Relaxed structures: ScSiSe3

In a sheet of ScSiSe3, one Si atom in 8 was replaced by Ge or Tl. All runs used one cell of 40 atoms, in which the atoms and the in-plane lattice relaxed.

A sheet of ScSiSe3, relaxed in HSE06 (our DFT code):
40
Lattice="12.9953 0 0 -6.4977 11.2543 0 0 0 16.4726" pbc="T T F"
Se 4.351 0.034 6.519
Se 10.849 0.034 6.519
Se 1.102 1.842 6.519
Se 7.6 1.842 6.519
Se 4.293 3.751 6.519
Se 10.791 3.751 6.519
Se 1.102 5.661 6.519
Se 7.6 5.661 6.519
Se -2.146 7.469 6.519
Se 4.351 7.469 6.519
Se 1.044 9.379 6.519
Se 7.542 9.379 6.519
Si 0 3.751 7.116
Si 6.498 3.751 7.116
Si -3.249 9.379 7.116
Si 3.249 9.379 7.116
Sc 0 0 8.236
Sc 6.498 0 8.236
Sc 3.249 1.876 8.236
Sc 9.746 1.876 8.236
Sc -3.249 5.627 8.236
Sc 3.249 5.627 8.236
Sc 0 7.503 8.236
Sc 6.498 7.503 8.236
Si 0 3.751 9.357
Si 6.498 3.751 9.357
Si -3.249 9.379 9.357
Si 3.249 9.379 9.357
Se 2.146 0.034 9.954
Se 8.644 0.034 9.954
Se 5.395 1.842 9.954
Se 11.893 1.842 9.954
Se 2.205 3.751 9.954
Se 8.702 3.751 9.954
Se -1.102 5.661 9.954
Se 5.395 5.661 9.954
Se 2.146 7.469 9.954
Se 8.644 7.469 9.954
Se -1.044 9.379 9.954
Se 5.454 9.379 9.954

A sheet of ScSiSe3, relaxed in PBEsol (our DFT code):
40
Lattice="12.8744 0 0 -6.4372 11.1495 0 0 0 16.4726" pbc="T T F"
Se 4.324 0.056 6.516
Se 10.761 0.056 6.516
Se 1.105 1.802 6.516
Se 7.542 1.802 6.516
Se 4.227 3.717 6.516
Se 10.664 3.717 6.516
Se 1.105 5.631 6.516
Se 7.542 5.631 6.516
Se -2.113 7.377 6.516
Se 4.324 7.377 6.516
Se 1.008 9.291 6.516
Se 7.445 9.291 6.516
Si 0 3.717 7.114
Si 6.437 3.717 7.114
Si -3.219 9.291 7.114
Si 3.219 9.291 7.114
Sc 0 0 8.236
Sc 6.437 0 8.236
Sc 3.219 1.858 8.236
Sc 9.656 1.858 8.236
Sc -3.219 5.575 8.236
Sc 3.219 5.575 8.236
Sc 0 7.433 8.236
Sc 6.437 7.433 8.236
Si 0 3.717 9.358
Si 6.437 3.717 9.358
Si -3.219 9.291 9.358
Si 3.219 9.291 9.358
Se 2.113 0.056 9.956
Se 8.551 0.056 9.956
Se 5.332 1.802 9.956
Se 11.769 1.802 9.956
Se 2.21 3.717 9.956
Se 8.648 3.717 9.956
Se -1.105 5.631 9.956
Se 5.332 5.631 9.956
Se 2.113 7.377 9.956
Se 8.551 7.377 9.956
Se -1.008 9.291 9.956
Se 5.429 9.291 9.956

A sheet of ScSiSe3, relaxed in r2SCAN (our DFT code):
40
Lattice="13.0333 0 0 -6.5167 11.2872 0 0 0 16.4726" pbc="T T F"
Se 4.363 0.032 6.523
Se 10.88 0.032 6.523
Se 1.105 1.849 6.523
Se 7.621 1.849 6.523
Se 4.308 3.762 6.523
Se 10.824 3.762 6.523
Se 1.105 5.675 6.523
Se 7.621 5.675 6.523
Se -2.154 7.493 6.523
Se 4.363 7.493 6.523
Se 1.049 9.406 6.523
Se 7.566 9.406 6.523
Si 0 3.762 7.114
Si 6.517 3.762 7.114
Si -3.258 9.406 7.114
Si 3.258 9.406 7.114
Sc 0 0 8.236
Sc 6.517 0 8.236
Sc 3.258 1.881 8.236
Sc 9.775 1.881 8.236
Sc -3.258 5.644 8.236
Sc 3.258 5.644 8.236
Sc 0 7.525 8.236
Sc 6.517 7.525 8.236
Si 0 3.762 9.358
Si 6.517 3.762 9.358
Si -3.258 9.406 9.358
Si 3.258 9.406 9.358
Se 2.154 0.032 9.95
Se 8.67 0.032 9.95
Se 5.412 1.849 9.95
Se 11.929 1.849 9.95
Se 2.209 3.762 9.95
Se 8.726 3.762 9.95
Se -1.105 5.675 9.95
Se 5.412 5.675 9.95
Se 2.154 7.493 9.95
Se 8.67 7.493 9.95
Se -1.049 9.406 9.95
Se 5.467 9.406 9.95

A sheet of ScSiSe3, relaxed in SG4 (VASP):
40
Lattice="12.8391 0 0 -6.4195 11.119 0 0 0 16.4726" pbc="T T F"
Se 4.313 0.057 6.507
Se 10.732 0.057 6.507
Se 1.103 1.796 6.507
Se 7.522 1.796 6.507
Se 4.214 3.706 6.507
Se 10.634 3.706 6.507
Se 1.103 5.616 6.507
Se 7.522 5.616 6.507
Se -2.107 7.356 6.507
Se 4.313 7.356 6.507
Se 1.004 9.266 6.507
Se 7.424 9.266 6.507
Si 0 3.706 7.116
Si 6.42 3.706 7.116
Si -3.21 9.266 7.116
Si 3.21 9.266 7.116
Sc 0 0 8.236
Sc 6.42 0 8.236
Sc 3.21 1.853 8.236
Sc 9.629 1.853 8.236
Sc -3.21 5.559 8.236
Sc 3.21 5.559 8.236
Sc 0 7.413 8.236
Sc 6.42 7.413 8.236
Si 0 3.706 9.356
Si 6.42 3.706 9.356
Si -3.21 9.266 9.356
Si 3.21 9.266 9.356
Se 2.107 0.057 9.966
Se 8.527 0.057 9.966
Se 5.317 1.796 9.966
Se 11.736 1.796 9.966
Se 2.206 3.706 9.966
Se 8.625 3.706 9.966
Se -1.103 5.616 9.966
Se 5.317 5.616 9.966
Se 2.107 7.356 9.966
Se 8.527 7.356 9.966
Se -1.004 9.266 9.966
Se 5.415 9.266 9.966

A sheet of ScSiSe3, relaxed in r2SCAN+D3(BJ) (our DFT code):
40
Lattice="12.9702 0 0 -6.4851 11.2325 0 0 0 16.4726" pbc="T T F"
Se 4.344 0.036 6.519
Se 10.83 0.036 6.519
Se 1.102 1.836 6.519
Se 7.587 1.836 6.519
Se 4.281 3.744 6.519
Se 10.766 3.744 6.519
Se 1.102 5.653 6.519
Se 7.587 5.653 6.519
Se -2.141 7.452 6.519
Se 4.344 7.452 6.519
Se 1.039 9.36 6.519
Se 7.524 9.36 6.519
Si 0 3.744 7.115
Si 6.485 3.744 7.115
Si -3.243 9.36 7.115
Si 3.243 9.36 7.115
Sc 0 0 8.236
Sc 6.485 0 8.236
Sc 3.243 1.872 8.236
Sc 9.728 1.872 8.236
Sc -3.243 5.616 8.236
Sc 3.243 5.616 8.236
Sc 0 7.488 8.236
Sc 6.485 7.488 8.236
Si 0 3.744 9.358
Si 6.485 3.744 9.358
Si -3.243 9.36 9.358
Si 3.243 9.36 9.358
Se 2.141 0.036 9.954
Se 8.626 0.036 9.954
Se 5.383 1.836 9.954
Se 11.868 1.836 9.954
Se 2.204 3.744 9.954
Se 8.689 3.744 9.954
Se -1.102 5.653 9.954
Se 5.383 5.653 9.954
Se 2.141 7.452 9.954
Se 8.626 7.452 9.954
Se -1.039 9.36 9.954
Se 5.446 9.36 9.954

Ge substituting for Si in a sheet of ScSiSe3, 1 in 8, relaxed in HSE06 (our DFT code):
40
Lattice="13.0165 0 0 -6.5083 11.2727 0 0 0 16.4726" pbc="T T F"
Se 4.369 0.018 6.525
Se 10.869 0.038 6.523
Se 1.146 1.773 6.493
Se 7.594 1.843 6.525
Se 4.295 3.758 6.523
Se 10.725 3.758 6.493
Se 1.146 5.742 6.493
Se 7.594 5.672 6.525
Se -2.147 7.477 6.523
Se 4.369 7.497 6.525
Se 1.054 9.411 6.525
Se 7.562 9.377 6.525
Ge 0 3.758 7.1
Si 6.498 3.758 7.121
Si -3.249 9.385 7.121
Si 3.259 9.403 7.121
Sc 3.257 1.864 8.228
Sc 9.749 1.883 8.228
Sc 9.749 5.632 8.228
Sc 3.257 5.651 8.228
Sc 0.011 7.525 8.228
Sc -6.497 11.263 8.228
Sc 6.508 0 8.252
Sc 6.508 7.515 8.252
Si 0 3.758 9.39
Si 6.502 3.758 9.363
Si -3.251 9.389 9.363
Si 3.257 9.399 9.363
Se 11.912 1.845 9.943
Se 2.208 3.758 9.943
Se -1.104 5.67 9.943
Se 2.154 0.027 9.954
Se 8.662 0.036 9.959
Se 5.4 1.847 9.959
Se 8.709 3.758 9.954
Se 5.4 5.668 9.959
Se 2.154 7.488 9.954
Se 8.662 7.479 9.959
Se -1.046 9.39 9.959
Se 5.463 9.398 9.959

Ge substituting for Si in a sheet of ScSiSe3, 1 in 8, relaxed in PBEsol (our DFT code):
40
Lattice="12.8955 0 0 -6.4478 11.1679 0 0 0 16.4726" pbc="T T F"
Se 4.343 0.04 6.522
Se 10.781 0.061 6.52
Se 1.15 1.73 6.492
Se 7.535 1.803 6.522
Se 4.228 3.723 6.52
Se 10.595 3.723 6.492
Se 7.535 5.642 6.522
Se 1.15 5.715 6.492
Se -2.114 7.384 6.52
Se 4.343 7.405 6.522
Se 1.018 9.325 6.522
Se 7.466 9.288 6.522
Ge 0 3.723 7.101
Si 6.437 3.723 7.12
Si -3.219 9.297 7.12
Si 3.229 9.316 7.12
Sc 3.227 1.847 8.227
Sc 9.657 1.866 8.227
Sc 3.227 5.599 8.227
Sc 9.657 5.579 8.227
Sc 0.011 7.455 8.227
Sc -6.436 11.158 8.227
Sc 6.448 0 8.253
Sc 6.448 7.445 8.253
Si 0 3.723 9.395
Si 6.442 3.723 9.364
Si -3.221 9.301 9.364
Si 3.227 9.312 9.364
Se 11.788 1.805 9.944
Se 2.214 3.723 9.944
Se -1.107 5.64 9.944
Se 2.121 0.049 9.957
Se 8.569 0.059 9.961
Se 5.337 1.807 9.961
Se 8.654 3.723 9.957
Se 5.337 5.638 9.961
Se 2.121 7.396 9.957
Se 8.569 7.387 9.961
Se -1.01 9.302 9.961
Se 5.438 9.311 9.961

Ge substituting for Si in a sheet of ScSiSe3, 1 in 8, relaxed in r2SCAN (our DFT code):
40
Lattice="13.0544 0 0 -6.5272 11.3055 0 0 0 16.4726" pbc="T T F"
Se 4.381 0.017 6.528
Se 10.9 0.036 6.526
Se 1.148 1.781 6.498
Se 7.615 1.85 6.528
Se 4.309 3.768 6.526
Se 10.759 3.768 6.498
Se 7.615 5.687 6.528
Se 1.148 5.756 6.498
Se -2.155 7.501 6.526
Se 4.381 7.52 6.528
Se 1.059 9.438 6.528
Se 7.586 9.404 6.528
Ge 0 3.768 7.105
Si 6.517 3.768 7.12
Si -3.258 9.412 7.12
Si 3.269 9.43 7.12
Sc 3.266 1.869 8.227
Sc 9.777 1.889 8.227
Sc 9.777 5.648 8.227
Sc 3.266 5.667 8.227
Sc 0.011 7.547 8.227
Sc -6.516 11.296 8.227
Sc 6.527 0 8.252
Sc 6.527 7.537 8.252
Si 0 3.768 9.397
Si 6.521 3.768 9.364
Si -3.261 9.416 9.364
Si 3.267 9.426 9.364
Se 11.948 1.852 9.939
Se 2.213 3.768 9.939
Se -1.106 5.685 9.939
Se 2.161 0.025 9.95
Se 8.688 0.034 9.955
Se 5.417 1.854 9.955
Se 8.732 3.768 9.95
Se 5.417 5.683 9.955
Se 2.161 7.512 9.95
Se 8.688 7.503 9.955
Se -1.051 9.417 9.955
Se 5.477 9.426 9.955

Ge substituting for Si in a sheet of ScSiSe3, 1 in 8, relaxed in SG4 (VASP):
40
Lattice="12.8603 0 0 -6.4302 11.1374 0 0 0 16.4726" pbc="T T F"
Se 4.332 0.041 6.512
Se 10.752 0.062 6.51
Se 1.148 1.724 6.482
Se 7.514 1.797 6.512
Se 4.216 3.712 6.51
Se 10.565 3.712 6.482
Se 7.514 5.628 6.512
Se 1.148 5.701 6.482
Se -2.108 7.363 6.51
Se 4.332 7.384 6.512
Se 1.014 9.3 6.512
Se 7.444 9.262 6.512
Ge 0 3.712 7.101
Si 6.42 3.712 7.122
Si -3.21 9.272 7.122
Si 3.22 9.29 7.122
Sc 3.218 1.842 8.228
Sc 9.631 1.861 8.228
Sc 3.218 5.583 8.228
Sc 9.631 5.564 8.228
Sc 0.011 7.435 8.228
Sc -6.419 11.127 8.228
Sc 6.43 0 8.253
Sc 6.43 7.425 8.253
Si 0 3.712 9.39
Si 6.424 3.712 9.362
Si -3.212 9.276 9.362
Si 3.218 9.286 9.362
Se 2.114 0.05 9.967
Se 8.545 0.059 9.971
Se 5.322 1.801 9.971
Se 11.756 1.799 9.953
Se 2.21 3.712 9.953
Se 8.632 3.712 9.967
Se -1.105 5.626 9.953
Se 5.322 5.623 9.971
Se 2.114 7.375 9.967
Se 8.545 7.366 9.971
Se -1.006 9.277 9.971
Se 5.424 9.286 9.971

Ge substituting for Si in a sheet of ScSiSe3, 1 in 8, relaxed in r2SCAN+D3(BJ) (our DFT code):
40
Lattice="12.9911 0 0 -6.4956 11.2506 0 0 0 16.4726" pbc="T T F"
Se 4.363 0.021 6.524
Se 10.85 0.041 6.522
Se 1.145 1.768 6.494
Se 7.58 1.837 6.524
Se 4.283 3.75 6.522
Se 10.702 3.75 6.494
Se 1.145 5.733 6.494
Se 7.58 5.664 6.524
Se -2.142 7.459 6.522
Se 4.363 7.479 6.524
Se 1.048 9.393 6.524
Se 7.544 9.358 6.524
Ge 0 3.75 7.106
Si 6.485 3.75 7.12
Si -3.243 9.367 7.12
Si 3.253 9.384 7.12
Sc 3.25 1.861 8.227
Sc 9.73 1.88 8.227
Sc 3.25 5.64 8.227
Sc 9.73 5.621 8.227
Sc 0.011 7.51 8.227
Sc -6.485 11.241 8.227
Sc 6.496 0 8.252
Sc 6.496 7.5 8.252
Si 0 3.75 9.396
Si 6.49 3.75 9.363
Si -3.245 9.37 9.363
Si 3.251 9.381 9.363
Se 11.887 1.838 9.943
Se 2.208 3.75 9.943
Se -1.104 5.662 9.943
Se 2.148 0.03 9.954
Se 8.643 0.039 9.959
Se 5.388 1.84 9.959
Se 8.695 3.75 9.954
Se 5.388 5.66 9.959
Se 2.148 7.47 9.954
Se 8.643 7.462 9.959
Se -1.04 9.371 9.959
Se 5.455 9.38 9.959

Tl substituting for Si in a sheet of ScSiSe3, 1 in 8, spin-polarized, relaxed in HSE06 (our DFT code):
40
Lattice="13.1022 0 0 -6.5511 11.3469 0 0 0 16.4726" pbc="T T F"
Se 10.951 0.057 6.544
Se 1.297 1.536 6.459
Se 4.302 3.782 6.544
Se 10.509 3.782 6.459
Se 1.297 6.028 6.459
Se -2.151 7.508 6.544
Se 7.558 1.841 6.568
Se 7.558 5.723 6.568
Se 4.453 7.613 6.568
Se 7.642 9.357 6.568
Se 1.091 9.554 6.568
Se -2.098 11.299 6.568
Tl 0 3.782 6.657
Si 6.5 3.782 7.155
Si -3.25 9.411 7.155
Si 3.301 9.5 7.155
Sc 3.296 1.826 8.208
Sc 9.76 1.906 8.208
Sc 3.296 5.738 8.208
Sc 9.76 5.659 8.208
Sc 0.046 7.615 8.208
Sc -6.505 11.296 8.208
Sc 6.551 0 8.335
Sc 6.551 7.565 8.335
Si 0 3.782 9.368
Si 6.519 3.782 9.397
Si -3.26 9.428 9.397
Si 3.292 9.483 9.397
Se 12.003 1.879 9.858
Se 2.198 3.782 9.858
Se -1.099 5.686 9.858
Se 2.183 0.002 9.962
Se 8.738 0.048 9.997
Se 5.416 1.87 9.997
Se 8.737 3.782 9.962
Se 5.416 5.695 9.997
Se 8.738 7.516 9.997
Se 2.183 7.563 9.962
Se -1.052 9.429 9.997
Se 5.5 9.483 9.997

Tl substituting for Si in a sheet of ScSiSe3, 1 in 8, spin-polarized, relaxed in PBEsol (our DFT code):
40
Lattice="12.9819 0 0 -6.4909 11.2426 0 0 0 16.4726" pbc="T T F"
Se 10.865 0.082 6.539
Se 1.305 1.488 6.458
Se 4.233 3.748 6.539
Se 10.372 3.748 6.458
Se 1.305 6.007 6.458
Se -2.116 7.413 6.539
Se 7.493 1.799 6.565
Se 7.493 5.696 6.565
Se 4.432 7.527 6.565
Se 7.548 9.262 6.565
Se 1.057 9.475 6.565
Se -2.059 11.211 6.565
Tl 0 3.748 6.68
Si 6.435 3.748 7.153
Si -3.218 9.321 7.153
Si 3.273 9.417 7.153
Sc 3.268 1.806 8.205
Sc 9.666 1.888 8.205
Sc 9.666 5.607 8.205
Sc 3.268 5.689 8.205
Sc 0.048 7.549 8.205
Sc -6.443 11.189 8.205
Sc 6.491 0 8.344
Sc 6.491 7.495 8.344
Si 0 3.748 9.37
Si 6.458 3.748 9.399
Si -3.229 9.34 9.399
Si 3.262 9.397 9.399
Se 11.879 1.837 9.851
Se 2.206 3.748 9.851
Se -1.103 5.658 9.851
Se 2.15 0.024 9.963
Se 8.647 0.071 10.002
Se 5.351 1.831 10.002
Se 8.682 3.748 9.963
Se 5.351 5.664 10.002
Se 8.647 7.424 10.002
Se 2.15 7.471 9.963
Se -1.016 9.34 10.002
Se 5.475 9.398 10.002

Tl substituting for Si in a sheet of ScSiSe3, 1 in 8, spin-polarized, relaxed in r2SCAN (our DFT code):
40
Lattice="13.1435 0 0 -6.5718 11.3826 0 0 0 16.4726" pbc="T T F"
Se 10.986 0.057 6.548
Se 1.305 1.534 6.463
Se 4.315 3.794 6.548
Se 10.534 3.794 6.463
Se 1.305 6.054 6.463
Se -2.158 7.531 6.548
Se 7.578 1.849 6.572
Se 7.578 5.739 6.572
Se 4.467 7.641 6.572
Se 7.67 9.385 6.572
Se 1.098 9.586 6.572
Se -2.105 11.33 6.572
Tl 0 3.794 6.672
Si 6.517 3.794 7.154
Si -3.258 9.438 7.154
Si 3.313 9.533 7.154
Sc 3.307 1.827 8.205
Sc 9.787 1.914 8.205
Sc 9.787 5.675 8.205
Sc 3.307 5.761 8.205
Sc 0.05 7.642 8.205
Sc -6.522 11.329 8.205
Sc 6.572 0 8.338
Sc 6.572 7.588 8.338
Si 0 3.794 9.385
Si 6.538 3.794 9.399
Si -3.269 9.457 9.399
Si 3.303 9.515 9.399
Se 12.042 1.887 9.847
Se 2.202 3.794 9.847
Se -1.101 5.702 9.847
Se 8.766 0.046 9.993
Se 5.434 1.877 9.993
Se 8.761 3.794 9.958
Se 5.434 5.711 9.993
Se 8.766 7.542 9.993
Se 2.191 7.59 9.958
Se -1.057 9.459 9.993
Se 5.515 9.512 9.993
Se -4.38 11.381 9.958

Tl substituting for Si in a sheet of ScSiSe3, 1 in 8, spin-polarized, relaxed in r2SCAN+D3(BJ) (our DFT code):
40
Lattice="13.0801 0 0 -6.5401 11.3277 0 0 0 16.4726" pbc="T T F"
Se 10.936 0.062 6.543
Se 1.301 1.522 6.457
Se 4.289 3.776 6.543
Se 10.478 3.776 6.457
Se 1.301 6.029 6.457
Se -2.144 7.49 6.543
Se 7.544 1.835 6.568
Se 7.544 5.717 6.568
Se 4.449 7.6 6.568
Se 7.627 9.338 6.568
Se 1.087 9.541 6.568
Se -2.091 11.279 6.568
Tl 0 3.776 6.673
Si 6.486 3.776 7.154
Si -3.243 9.393 7.154
Si 3.297 9.487 7.154
Sc 3.291 1.821 8.205
Sc 9.741 1.904 8.205
Sc 9.741 5.648 8.205
Sc 3.291 5.731 8.205
Sc 0.048 7.604 8.205
Sc -6.492 11.276 8.205
Sc 6.54 0 8.339
Sc 6.54 7.552 8.339
Si 0 3.776 9.382
Si 6.507 3.776 9.398
Si -3.254 9.411 9.398
Si 3.286 9.468 9.398
Se 11.981 1.872 9.853
Se 2.199 3.776 9.853
Se -1.099 5.68 9.853
Se 2.178 0.004 9.961
Se 8.722 0.051 9.997
Se 5.405 1.864 9.997
Se 8.725 3.776 9.961
Se 5.405 5.688 9.997
Se 2.177 7.547 9.961
Se 8.722 7.501 9.997
Se -1.047 9.413 9.997
Se 5.494 9.467 9.997
